Relaxed structures from a DFT study of HfCp2Me2 adsorbed on hydroxylated α-Al2O3(0001), with 15.3 bridging OH per nm²

They can include metastable forms and reference structures, such as a clean host or a free molecule. Learned potentials proposed many of the starting structures, and made any amorphous part.

The free adsorbate (C12H16Hf), relaxed in r2SCAN+rVV10:
29
C12H16Hf
Hf -0.056 0.116 -0.012
C -1.364 -0.847 1.921
C -0.377 -1.791 1.561
C 0.892 -1.232 1.864
C 0.68 0.056 2.403
C -0.711 0.295 2.43
H -2.429 -0.965 1.799
H -0.557 -2.773 1.151
H 1.847 -1.711 1.721
H 1.447 0.749 2.713
H -1.189 1.208 2.75
C 1.742 -1.064 -1.273
C 0.533 -1.749 -1.563
C -0.285 -0.882 -2.32
C 0.411 0.334 -2.493
C 1.665 0.219 -1.857
H 2.581 -1.462 -0.724
H 0.289 -2.758 -1.27
H -1.279 -1.098 -2.678
H 0.034 1.213 -2.994
H 2.418 0.988 -1.801
C 0.761 2.19 0.232
H 0.227 2.722 1.027
H 0.634 2.76 -0.694
H 1.826 2.233 0.485
C -2.152 0.72 -0.526
H -2.838 -0.117 -0.698
H -2.165 1.329 -1.436
H -2.585 1.319 0.283

A slab (Al49C12H37HfO84), relaxed in r2SCAN+rVV10 with the first 35 atoms held:
183
Lattice="12.5758 0 0 -6.2879 10.891 0 0 0 28" pbc="T T F"
Al 0.001 0 5
Al 8.085 1.556 5
Al 3.594 3.112 5
Al -0.897 4.668 5
Al 7.187 6.224 5
Al 2.696 7.78 5
Al -1.796 9.335 5
O 11.002 0.59 5.137
O 1.299 1.069 5.137
O 3.871 1.453 5.137
O 6.511 2.146 5.137
O 9.383 2.625 5.137
O -0.621 3.009 5.137
O 2.019 3.702 5.137
O 4.892 4.181 5.137
O 7.464 4.565 5.137
O -2.472 5.258 5.137
O 0.401 5.737 5.137
O 2.972 6.121 5.137
O 5.612 6.814 5.137
O -4.091 7.293 5.137
O -1.519 7.677 5.137
O 1.121 8.369 5.137
O 3.994 8.848 5.137
O 6.565 9.233 5.137
O -3.37 9.925 5.137
O -0.498 10.404 5.137
O 2.074 10.789 5.137
Al 5.391 1.038 6.002
Al 0.899 2.594 6.002
Al 8.984 4.149 6.002
Al 4.492 5.705 6.002
Al 0.001 7.261 6.002
Al -4.49 8.817 6.002
Al 3.594 10.373 6.002
Al 2.694 0.521 6.281
Al 10.781 2.075 6.281
Al 6.289 3.631 6.281
Al 1.797 5.187 6.282
Al -2.694 6.742 6.281
Al 5.39 8.299 6.282
Al 0.9 9.854 6.281
O 4.275 0.066 7.28
O 6.791 0.558 7.276
O 9.601 0.931 7.279
O -0.217 1.623 7.279
O 2.297 2.117 7.276
O 5.108 2.489 7.277
O 7.871 3.175 7.281
O 10.382 3.672 7.277
O 0.614 4.048 7.278
O 3.378 4.734 7.28
O 5.89 5.226 7.277
O 8.698 5.601 7.28
O -1.117 6.292 7.283
O 1.398 6.784 7.279
O 4.208 7.156 7.28
O 6.971 7.843 7.28
O -3.093 8.338 7.281
O -0.286 8.712 7.281
O 2.48 9.399 7.282
O 4.995 9.893 7.28
O -4.775 10.267 7.28
Al 8.09 1.55 8.15
Al 7.185 6.221 8.148
Al -1.797 9.338 8.146
Al 0.002 0.004 8.155
Al 3.594 3.111 8.152
Al -0.897 4.667 8.153
Al 2.696 7.777 8.154
Al 5.391 1.041 8.606
Al 0.896 2.601 8.613
Al 8.982 4.144 8.61
Al 4.485 5.703 8.612
Al -0.004 7.264 8.613
Al -4.494 8.819 8.609
Al 3.6 10.37 8.614
O 8.367 0.117 9.464
O 11.195 0.468 9.471
O 1.111 0.967 9.456
O 3.872 1.683 9.454
O 6.703 2.026 9.462
O 9.206 2.516 9.467
O -0.625 3.237 9.461
O 2.205 3.598 9.465
O 4.708 4.074 9.464
O 7.459 4.778 9.461
O -2.293 5.148 9.466
O 0.206 5.638 9.467
O 2.968 6.345 9.466
O 5.794 6.694 9.468
O 8.29 7.187 9.473
O -1.531 7.908 9.473
O 1.305 8.259 9.469
O 3.812 8.741 9.472
O 6.57 9.441 9.471
O -3.188 9.821 9.473
O -0.677 10.3 9.46
Al 2.697 0.553 10.384
Al 10.796 2.067 10.39
Al 6.291 3.608 10.387
Al 1.79 5.19 10.395
Al -2.706 6.743 10.373
Al 5.396 8.29 10.395
Al 0.908 9.851 10.387
Al 0.009 0.001 10.73
Al 8.078 1.569 10.72
Al 3.581 3.144 10.727
Al -0.93 4.7 10.727
Al 7.146 6.198 10.717
Al 2.678 7.798 10.727
Al -1.804 9.376 10.707
O 5.122 2.638 11.549
O 4.094 0.007 11.611
O 6.945 0.44 11.607
H 4.843 0.628 11.604
O 9.617 1.093 11.571
O -0.406 1.536 11.614
O 2.43 2.034 11.576
H 0.353 2.144 11.626
O 7.669 3.085 11.625
O -2.038 3.555 11.62
H 8.426 3.694 11.647
O 0.611 4.241 11.561
O 3.174 4.665 11.63
O 6.026 5.078 11.603
H 3.921 5.288 11.646
O 8.707 5.779 11.553
O -1.351 6.239 11.62
O 1.541 6.678 11.605
H -0.59 6.845 11.648
O 4.218 7.321 11.572
O -3.003 8.291 11.622
O -0.286 8.877 11.57
O 2.274 9.32 11.63
O 5.181 9.763 11.625
O -4.731 10.555 11.616
O 6.744 7.698 11.656
H 7.585 8.166 11.704
H 3.021 9.941 11.657
H -4.323 9.705 11.807
H 7.333 0.166 12.441
H 2.661 1.677 12.437
H -1.63 3.285 12.448
H 9.777 1.364 12.475
H 5.313 2.827 12.468
H 0.76 4.41 12.493
H 6.374 4.806 12.456
H 8.904 5.919 12.478
H 1.891 6.39 12.451
H 4.385 7.577 12.479
H -2.627 7.987 12.454
H -0.111 9.138 12.474
H 5.569 9.505 12.465
H 1.003 2.947 13.717
H 3.596 3.677 13.724
H 0.32 0.558 13.783
H 4.506 1.133 13.813
H -3.552 10.336 13.917
C 4.427 1.817 14.648
C 3.965 3.156 14.599
C 0.794 0.2 14.686
C 0.953 3.213 14.778
C -4.206 10.512 14.76
H 1.246 4.263 14.885
H -0.093 3.108 15.087
Hf 2.288 1.815 15.926
C 4.012 3.678 15.911
C 0.279 0.281 16
C 4.763 1.523 15.996
C -3.932 10.229 16.124
H 3.683 4.662 16.21
H 11.908 0.715 16.284
H 5.158 0.588 16.362
H -3.036 9.769 16.512
C 4.512 2.678 16.771
C -5.053 10.629 16.887
H 4.649 2.769 17.837
C 1.74 2.508 17.986
H -5.15 10.56 17.959
H 1.969 3.573 18.105
H 0.667 2.374 18.16
H 2.258 1.983 18.797

A slab (Al49C12H37HfO84), relaxed in r2SCAN+rVV10 with the first 35 atoms held:
183
Lattice="12.5758 0 0 -6.2879 10.891 0 0 0 28" pbc="T T F"
Al 0.001 0 5
Al 8.085 1.556 5
Al 3.594 3.112 5
Al -0.897 4.668 5
Al 7.187 6.224 5
Al 2.696 7.78 5
Al -1.796 9.335 5
O 11.002 0.59 5.137
O 1.299 1.069 5.137
O 3.871 1.453 5.137
O 6.511 2.146 5.137
O 9.383 2.625 5.137
O -0.621 3.009 5.137
O 2.019 3.702 5.137
O 4.892 4.181 5.137
O 7.464 4.565 5.137
O -2.472 5.258 5.137
O 0.401 5.737 5.137
O 2.972 6.121 5.137
O 5.612 6.814 5.137
O -4.091 7.293 5.137
O -1.519 7.677 5.137
O 1.121 8.369 5.137
O 3.994 8.848 5.137
O 6.565 9.233 5.137
O -3.37 9.925 5.137
O -0.498 10.404 5.137
O 2.074 10.789 5.137
Al 5.391 1.038 6.002
Al 0.899 2.594 6.002
Al 8.984 4.149 6.002
Al 4.492 5.705 6.002
Al 0.001 7.261 6.002
Al -4.49 8.817 6.002
Al 3.594 10.373 6.002
Al 2.696 0.519 6.281
Al 10.78 2.075 6.281
Al 6.289 3.631 6.28
Al 1.797 5.187 6.281
Al -2.694 6.743 6.281
Al 5.391 8.299 6.281
Al 0.899 9.854 6.281
O 4.276 0.066 7.282
O 6.789 0.559 7.279
O 9.598 0.932 7.279
O -0.216 1.621 7.281
O 2.298 2.115 7.279
O 5.107 2.489 7.279
O 7.868 3.176 7.28
O 10.382 3.67 7.277
O 0.615 4.044 7.279
O 3.377 4.733 7.28
O 5.89 5.228 7.277
O 8.7 5.6 7.278
O -1.114 6.289 7.28
O 1.399 6.783 7.277
O 4.208 7.156 7.28
O 6.969 7.845 7.281
O -3.092 8.339 7.278
O -0.284 8.713 7.279
O 2.479 9.401 7.28
O 4.992 9.894 7.279
O -4.775 10.268 7.28
Al 8.087 1.554 8.15
Al 3.595 3.111 8.148
Al -0.897 4.667 8.15
Al 7.188 6.222 8.15
Al 2.695 7.778 8.15
Al -1.795 9.333 8.153
Al -6.287 10.889 8.153
Al 5.388 1.036 8.612
Al 0.895 2.593 8.612
Al 8.982 4.15 8.611
Al 4.489 5.708 8.61
Al -0.003 7.262 8.611
Al -4.494 8.817 8.613
Al 3.592 10.373 8.612
O 8.359 0.12 9.463
O 11.187 0.477 9.469
O 1.113 0.965 9.468
O 3.871 1.678 9.465
O 6.693 2.033 9.47
O 9.198 2.519 9.465
O -0.622 3.232 9.465
O 2.202 3.589 9.469
O 4.706 4.079 9.464
O 7.459 4.786 9.458
O -2.285 5.146 9.462
O 0.215 5.632 9.465
O 2.969 6.343 9.463
O 5.795 6.7 9.473
O 8.298 7.186 9.463
O -1.521 7.901 9.464
O 1.304 8.258 9.466
O 3.807 8.743 9.466
O 6.563 9.455 9.467
O -3.187 9.814 9.469
O -0.685 10.299 9.468
Al 2.697 0.517 10.387
Al 10.782 2.073 10.389
Al 6.291 3.631 10.383
Al 1.794 5.185 10.387
Al -2.692 6.741 10.39
Al 5.39 8.296 10.393
Al 0.898 9.852 10.39
Al 12.555 0.02 10.726
Al 8.065 1.57 10.719
Al 3.572 3.13 10.714
Al -0.921 4.688 10.72
Al 7.172 6.242 10.72
Al 2.671 7.8 10.719
Al -1.819 9.354 10.728
O 8.715 5.767 11.546
O 6.937 0.447 11.612
O 9.606 1.097 11.566
O -0.424 1.541 11.631
O 2.455 2.001 11.618
O 5.112 2.67 11.578
O 7.672 3.097 11.62
O -2.051 3.558 11.605
H 8.431 3.708 11.623
O 0.621 4.212 11.572
O 3.18 4.658 11.621
O 6.054 5.11 11.621
H 3.922 5.288 11.599
O -1.319 6.209 11.625
O 1.548 6.667 11.609
O 4.209 7.324 11.569
O 6.769 7.763 11.629
O -2.948 8.224 11.606
O -0.277 8.88 11.569
O 2.27 9.32 11.626
O 5.139 9.778 11.61
H 3.024 9.934 11.65
O -4.767 10.438 11.57
O -2.219 10.879 11.63
H 4.827 0.595 11.664
H 0.326 2.159 11.659
H -0.568 6.826 11.65
H 7.526 8.374 11.651
H 7.315 0.156 12.445
H 2.874 1.687 12.423
H -1.678 3.289 12.447
H 6.468 4.836 12.445
H 1.931 6.407 12.45
H -2.587 7.931 12.446
H 9.782 1.337 12.475
H 5.237 3.019 12.46
H 0.768 4.496 12.474
H 8.896 5.913 12.476
H 4.332 7.573 12.487
H -0.109 9.12 12.479
H 5.509 9.498 12.451
H -4.599 10.69 12.477
H 6.854 2.431 13.707
H 3.988 5.144 13.736
H 6.033 6.884 13.665
H 8.223 4.518 13.832
H 4.247 2.693 14.373
C 5.452 6.621 14.54
C 4.386 5.689 14.581
H 8.274 6.138 14.573
C 6.438 2.425 14.708
C 8.093 5.075 14.764
C 5.077 2.576 15.056
H 8.891 4.721 15.433
C 7.177 2.308 15.909
Hf 6.208 4.645 15.915
C 3.918 5.622 15.92
C 5.647 7.113 15.85
H 8.25 2.211 15.98
H 6.416 7.806 16.158
H 3.104 5.009 16.276
C 4.977 2.557 16.471
C 4.696 6.506 16.7
C 6.278 2.373 16.994
H 4.067 2.644 17.045
H 4.602 6.667 17.763
C 7.065 5.081 17.944
H 6.536 2.32 18.039
H 7.381 6.128 18.007
H 7.944 4.457 18.135
H 6.37 4.911 18.774

A slab (Al49C12H37HfO84), relaxed in r2SCAN+rVV10 with the first 35 atoms held:
183
Lattice="12.5758 0 0 -6.2879 10.891 0 0 0 28" pbc="T T F"
Al 0.001 0 5
Al 8.085 1.556 5
Al 3.594 3.112 5
Al -0.897 4.668 5
Al 7.187 6.224 5
Al 2.696 7.78 5
Al -1.796 9.335 5
O 11.002 0.59 5.137
O 1.299 1.069 5.137
O 3.871 1.453 5.137
O 6.511 2.146 5.137
O 9.383 2.625 5.137
O -0.621 3.009 5.137
O 2.019 3.702 5.137
O 4.892 4.181 5.137
O 7.464 4.565 5.137
O -2.472 5.258 5.137
O 0.401 5.737 5.137
O 2.972 6.121 5.137
O 5.612 6.814 5.137
O -4.091 7.293 5.137
O -1.519 7.677 5.137
O 1.121 8.369 5.137
O 3.994 8.848 5.137
O 6.565 9.233 5.137
O -3.37 9.925 5.137
O -0.498 10.404 5.137
O 2.074 10.789 5.137
Al 5.391 1.038 6.002
Al 0.899 2.594 6.002
Al 8.984 4.149 6.002
Al 4.492 5.705 6.002
Al 0.001 7.261 6.002
Al -4.49 8.817 6.002
Al 3.594 10.373 6.002
Al 2.696 0.519 6.281
Al 10.78 2.075 6.281
Al 6.289 3.631 6.281
Al 1.797 5.187 6.281
Al -2.694 6.743 6.281
Al 5.39 8.299 6.281
Al 0.899 9.854 6.281
O 4.275 0.066 7.28
O 6.789 0.559 7.278
O 9.598 0.933 7.28
O -0.216 1.621 7.282
O 2.296 2.116 7.278
O 5.107 2.489 7.279
O 7.869 3.177 7.281
O 10.383 3.67 7.278
O 0.615 4.045 7.279
O 3.377 4.732 7.28
O 5.891 5.227 7.279
O 8.699 5.6 7.279
O -1.114 6.289 7.28
O 1.399 6.783 7.277
O 4.208 7.156 7.279
O 6.969 7.845 7.28
O -3.092 8.339 7.277
O -0.284 8.713 7.279
O 2.478 9.401 7.28
O 4.992 9.895 7.278
O -4.775 10.268 7.28
Al 3.594 3.11 8.15
Al 8.085 1.554 8.151
Al -0.896 4.666 8.15
Al 7.187 6.223 8.15
Al 2.697 7.779 8.15
Al -1.796 9.335 8.151
Al -6.287 10.89 8.153
Al 5.387 1.039 8.612
Al 0.897 2.593 8.613
Al 8.982 4.15 8.61
Al 4.489 5.707 8.612
Al -0.002 7.262 8.611
Al -4.495 8.818 8.611
Al 3.591 10.373 8.612
O 8.36 0.122 9.464
O 11.187 0.478 9.469
O 1.112 0.964 9.469
O 3.864 1.676 9.457
O 6.699 2.035 9.467
O 9.198 2.522 9.47
O -0.621 3.232 9.466
O 2.202 3.591 9.471
O 4.705 4.076 9.467
O 7.462 4.786 9.464
O -2.284 5.144 9.463
O 0.215 5.633 9.466
O 2.968 6.343 9.462
O 5.797 6.7 9.471
O 8.299 7.187 9.462
O -1.521 7.901 9.462
O 1.303 8.258 9.466
O 3.806 8.744 9.463
O 6.563 9.455 9.467
O -3.187 9.812 9.468
O -0.685 10.301 9.467
Al 2.697 0.517 10.388
Al 10.784 2.073 10.387
Al 6.289 3.63 10.386
Al 1.797 5.187 10.389
Al -2.69 6.741 10.379
Al 5.386 8.296 10.393
Al 0.898 9.854 10.387
Al 12.555 0.018 10.727
Al 8.066 1.574 10.722
Al 3.571 3.131 10.72
Al -0.918 4.688 10.721
Al 7.171 6.244 10.721
Al 2.67 7.801 10.719
Al -1.82 9.353 10.724
O 5.119 2.648 11.54
O 8.718 5.76 11.549
O 6.939 0.449 11.617
H 4.825 0.595 11.642
O 9.607 1.099 11.567
O -0.421 1.542 11.631
O 2.451 2.002 11.614
O 7.67 3.099 11.636
O -2.041 3.555 11.617
H 8.425 3.715 11.625
O 0.622 4.214 11.573
O 3.178 4.656 11.631
O 6.044 5.114 11.612
H 3.925 5.28 11.633
O -1.322 6.209 11.624
O 1.549 6.667 11.611
O 4.209 7.332 11.562
O 6.773 7.766 11.629
O -2.947 8.22 11.607
H 7.521 8.388 11.633
O -0.277 8.88 11.566
O 2.269 9.324 11.625
O 5.139 9.779 11.61
H 3.027 9.932 11.647
O -4.766 10.435 11.57
O -2.22 10.876 11.627
H 0.334 2.154 11.654
H -0.571 6.826 11.652
H 7.34 0.145 12.436
H 2.84 1.719 12.446
H -1.626 3.264 12.433
H 6.419 4.822 12.447
H 8.944 5.995 12.449
H 1.947 6.399 12.443
H -2.576 7.94 12.447
H 5.502 9.488 12.45
H 9.787 1.343 12.474
H 5.283 2.773 12.472
H 0.778 4.492 12.475
H 4.338 7.568 12.483
H -0.112 9.124 12.476
H -4.595 10.686 12.476
H 5.2 6.508 13.724
H 4.249 4.109 13.798
H 7.627 7.057 13.752
H 6.695 2.93 13.89
H 8.543 4.516 13.924
C 7.986 6.558 14.644
C 6.029 3.111 14.726
C 4.746 3.713 14.675
C 8.437 5.219 14.74
C 4.998 6.698 14.784
H 3.926 6.557 14.955
H 5.259 7.741 14.992
C 8.001 7.112 15.944
C 4.235 3.753 15.992
Hf 6.266 5.266 15.955
C 6.297 2.776 16.079
C 8.733 4.955 16.103
H 7.671 8.105 16.21
H 3.295 4.193 16.289
H 7.186 2.287 16.446
H 9.109 4.025 16.5
C 8.47 6.13 16.842
C 5.184 3.168 16.856
H 5.089 3.066 17.925
H 8.578 6.246 17.909
C 5.686 5.929 18.015
H 4.608 5.807 18.166
H 5.925 6.989 18.153
H 6.182 5.385 18.827

A slab (Al49C12H37HfO84), relaxed in r2SCAN+rVV10 with the first 35 atoms held:
183
Lattice="12.5758 0 0 -6.2879 10.891 0 0 0 28" pbc="T T F"
Al 0.001 0 5
Al 8.085 1.556 5
Al 3.594 3.112 5
Al -0.897 4.668 5
Al 7.187 6.224 5
Al 2.696 7.78 5
Al -1.796 9.335 5
O 11.002 0.59 5.137
O 1.299 1.069 5.137
O 3.871 1.453 5.137
O 6.511 2.146 5.137
O 9.383 2.625 5.137
O -0.621 3.009 5.137
O 2.019 3.702 5.137
O 4.892 4.181 5.137
O 7.464 4.565 5.137
O -2.472 5.258 5.137
O 0.401 5.737 5.137
O 2.972 6.121 5.137
O 5.612 6.814 5.137
O -4.091 7.293 5.137
O -1.519 7.677 5.137
O 1.121 8.369 5.137
O 3.994 8.848 5.137
O 6.565 9.233 5.137
O -3.37 9.925 5.137
O -0.498 10.404 5.137
O 2.074 10.789 5.137
Al 5.391 1.038 6.002
Al 0.899 2.594 6.002
Al 8.984 4.149 6.002
Al 4.492 5.705 6.002
Al 0.001 7.261 6.002
Al -4.49 8.817 6.002
Al 3.594 10.373 6.002
Al 2.696 0.519 6.28
Al 10.78 2.075 6.281
Al 6.289 3.631 6.281
Al 1.797 5.187 6.281
Al -2.694 6.743 6.281
Al 5.39 8.298 6.281
Al 0.899 9.854 6.281
O 4.275 0.066 7.281
O 6.789 0.56 7.279
O 9.598 0.933 7.278
O -0.216 1.622 7.28
O 2.298 2.116 7.279
O 5.107 2.489 7.278
O 7.868 3.177 7.281
O 10.382 3.671 7.279
O 0.614 4.045 7.28
O 3.376 4.733 7.28
O 5.89 5.226 7.277
O 8.699 5.601 7.279
O -1.115 6.289 7.281
O 1.399 6.782 7.279
O 4.207 7.156 7.278
O 6.971 7.845 7.279
O -3.092 8.339 7.279
O -0.283 8.712 7.279
O 2.479 9.4 7.28
O 4.992 9.894 7.278
O -4.774 10.269 7.279
Al 0.001 -0.001 8.15
Al 3.596 3.111 8.148
Al 7.187 6.222 8.15
Al 8.087 1.555 8.151
Al -0.898 4.667 8.152
Al 2.696 7.778 8.152
Al -1.795 9.334 8.151
Al 5.39 1.039 8.61
Al 0.894 2.596 8.611
Al 8.979 4.15 8.613
Al 4.49 5.707 8.612
Al -0.003 7.262 8.612
Al -4.494 8.817 8.611
Al 3.591 10.373 8.612
O 8.359 0.121 9.46
O 11.186 0.479 9.467
O 1.111 0.966 9.464
O 3.871 1.676 9.464
O 6.691 2.036 9.472
O 9.197 2.52 9.467
O -0.623 3.233 9.465
O 2.201 3.59 9.47
O 4.704 4.074 9.464
O 7.461 4.788 9.463
O -2.289 5.145 9.469
O 0.213 5.632 9.468
O 2.97 6.343 9.466
O 5.798 6.707 9.46
O 8.3 7.188 9.466
O -1.521 7.9 9.466
O 1.304 8.257 9.468
O 3.807 8.743 9.466
O 6.565 9.457 9.464
O -3.189 9.813 9.471
O -0.686 10.298 9.466
Al 2.691 0.518 10.379
Al 10.78 2.073 10.391
Al 6.29 3.632 10.397
Al 1.795 5.186 10.389
Al -2.694 6.741 10.39
Al 5.391 8.296 10.387
Al 0.901 9.852 10.388
Al 12.551 0.019 10.72
Al 8.065 1.575 10.72
Al 3.574 3.132 10.713
Al -0.922 4.686 10.723
Al 7.167 6.245 10.718
Al 2.674 7.801 10.724
Al -1.818 9.354 10.723
O 6.932 0.444 11.594
H 4.831 0.611 11.604
O 9.604 1.097 11.566
O -0.423 1.538 11.629
O 2.453 1.998 11.609
O 5.104 2.667 11.591
O 7.661 3.094 11.632
O -2.045 3.554 11.612
O 0.62 4.213 11.576
O 3.174 4.655 11.629
O 6.028 5.12 11.578
H 3.926 5.274 11.631
O 8.705 5.767 11.567
O -1.32 6.209 11.629
O 1.547 6.668 11.61
H -0.567 6.824 11.649
O 4.214 7.321 11.568
O 6.762 7.764 11.627
O -2.942 8.226 11.615
O -0.278 8.881 11.572
O 2.269 9.32 11.627
O 5.14 9.778 11.607
O -4.77 10.441 11.573
O -2.212 10.887 11.625
H 0.326 2.157 11.661
H 8.407 3.717 11.661
H 7.514 8.379 11.658
H 3.018 9.939 11.656
H 7.276 0.174 12.449
H 2.889 1.689 12.407
H -1.657 3.27 12.442
H 1.934 6.393 12.444
H -2.544 7.932 12.438
H 5.526 9.496 12.44
H 9.775 1.326 12.479
H 5.232 2.989 12.487
H 0.755 4.487 12.483
H 6.311 4.912 12.471
H 8.859 6.016 12.478
H 4.392 7.563 12.476
H -0.094 9.123 12.479
H -4.642 10.746 12.47
H 7.007 2.132 13.666
H 2.74 3.548 13.684
H 4.977 0.375 13.757
H 4.923 4.75 13.904
H 2.609 0.96 14.453
C 6.661 1.605 14.547
H 6.584 4.457 14.488
C 5.582 0.689 14.597
C 2.67 3.177 14.699
C 5.526 4.455 14.768
C 2.609 1.825 15.101
H 5.39 5.261 15.505
C 5.449 0.248 15.941
C 7.179 1.737 15.855
Hf 4.824 2.657 15.923
C 2.666 3.973 15.87
H 2.737 5.05 15.898
H 7.98 2.396 16.154
H -1.566 10.429 16.305
C 2.575 1.784 16.519
C 6.44 0.892 16.713
C 2.591 3.118 16.99
H 2.522 0.895 17.129
H 6.59 0.783 17.776
H 2.578 3.422 18.024
C 5.385 3.443 17.952
H 6.469 3.588 18.021
H 4.909 4.411 18.139
H 5.102 2.787 18.782
